Relaxed structures: In0.375Ga0.625As/In0.5Al0.5P on In0.5Al0.5P(001)

Each layer is strained to the substrate's lattice, and an alloy is one quasirandom cell.

Bulk In0.375Ga0.625As, strained in its (001) plane (In0.375Ga0.625As), relaxed in r2SCAN+rVV10:
{"group": "Pm", "cell": {"a": 8.024, "b": 8.024, "c": 11.905, "beta": 90.0}, "sites": [["As", "1a", 0.2501, 0, 0.9415], ["As", "1a", 0.2628, 0, 0.4485], ["As", "1a", 0.7368, 0, 0.4318], ["As", "1a", 0.7498, 0, 0.9379], ["As", "1b", 0.2488, 0.5, 0.4381], ["As", "1b", 0.2635, 0.5, 0.9325], ["As", "1b", 0.7379, 0.5, 0.9289], ["As", "1b", 0.7493, 0.5, 0.4212], ["As", "2c", 0.5027, 0.2375, 0.6947], ["As", "2c", 0.5103, 0.25, 0.1757], ["As", "2c", 0.9888, 0.2369, 0.1853], ["As", "2c", 0.9988, 0.2501, 0.7047], ["Ga", "1a", 0.5036, 0, 0.0581], ["Ga", "1a", 0.5057, 0, 0.5671], ["Ga", "1a", 0.9959, 0, 0.0588], ["Ga", "1b", 0.5046, 0.5, 0.0573], ["Ga", "2c", 0.2551, 0.2457, 0.8171], ["Ga", "2c", 0.7447, 0.2454, 0.3068], ["Ga", "2c", 0.7462, 0.2457, 0.8171], ["In", "1a", 0.994, 0, 0.5673], ["In", "1b", 0.5059, 0.5, 0.5662], ["In", "1b", 0.9927, 0.5, 0.5668], ["In", "1b", 0.9972, 0.5, 0.0583], ["In", "2c", 0.2541, 0.2448, 0.3085]]}

A superlattice of the two layers (12 Al, 24 As, 15 Ga, 21 In and 24 P atoms), relaxed in r2SCAN:
96
Lattice="8.0243 0 0 0 8.0243 0 0 0 34.828" pbc="T T T"
Ga 4.029 4.059 0.713
Ga 8.009 4.071 0.678
Ga 4.029 7.965 0.701
In 8.007 7.974 0.729
As 2.001 4.122 2.084
As 6.025 4.101 2.123
As 2.119 7.912 2.202
As 5.903 7.928 2.241
In 2.049 2.043 3.645
In 5.98 2.042 3.693
Ga 2.043 5.975 3.672
Ga 5.982 5.974 3.682
As 0.003 6.011 5.036
As 0.016 1.995 5.218
As 4.01 5.912 5.162
As 3.999 2.114 5.341
In 0.004 4.052 6.755
Ga 4.01 4.057 6.768
In 0.004 7.968 6.762
In 4.01 7.984 6.762
As 2.108 4.036 8.288
As 5.918 4.034 8.284
As 2.007 8.019 8.404
As 6.019 8.019 8.399
Ga 2.041 2.049 9.743
Ga 5.984 2.048 9.742
Ga 2.04 5.993 9.744
Ga 5.984 5.992 9.743
As 0.001 2.125 11.111
As 0.002 5.918 11.077
As 4.012 2.003 11.223
As 4.01 6.024 11.187
Ga 0.004 4.048 12.617
Ga 4.009 4.038 12.603
In 0.006 8.012 12.596
Ga 4.01 7.997 12.637
As 2.02 4.083 14.025
As 6.005 4.093 14.008
As 2.092 7.949 14.132
As 5.935 7.939 14.115
In 2.049 2.037 15.635
In 5.981 2.037 15.589
Ga 2.044 5.983 15.562
Ga 5.983 5.982 15.557
As 8.022 5.919 16.928
As 4.016 5.996 17.044
As 8.005 2.095 17.174
As 4.04 2.005 17.291
Al 8.006 4.076 18.542
Al 4.028 4.066 18.567
In 8.001 7.948 18.569
Al 4.03 7.954 18.56
P 2.001 4.05 19.811
P 6.02 4.14 19.894
P 2.119 7.994 19.928
P 5.899 7.903 20.011
In 2.045 2.045 21.369
In 5.984 2.042 21.365
In 2.043 5.984 21.436
Al 5.986 5.985 21.392
P 0.001 2.003 22.843
P 7.906 6.015 22.757
P 4.138 5.9 22.873
P 4.016 2.114 22.96
Al 4.047 4.036 24.328
In 7.983 4.038 24.33
In 4.049 7.993 24.325
In 7.982 7.992 24.328
P 2.113 4.124 25.69
P 5.902 4.009 25.808
P 2.003 7.918 25.804
P 6.015 0.002 25.922
Al 2.038 5.986 27.146
In 2.043 2.042 27.157
Al 5.984 2.037 27.163
Al 5.985 5.987 27.155
P 8.023 5.897 28.402
P 7.914 2.119 28.511
P 4.013 6.021 28.519
P 4.127 2 28.628
Al 4.041 4.039 29.867
Al 7.987 4.041 29.877
Al 4.046 7.994 29.897
In 7.984 7.99 29.857
P 2.013 4.001 31.103
P 2.096 0.014 31.217
P 6 4.12 31.231
P 5.921 7.92 31.346
In 2.041 2.045 32.717
In 5.986 2.042 32.719
In 2.038 5.983 32.67
Al 5.987 5.984 32.704
P 7.933 5.931 34.049
P 0.002 2.1 34.207
P 4.103 5.999 34.154
P 4.014 2.011 34.31
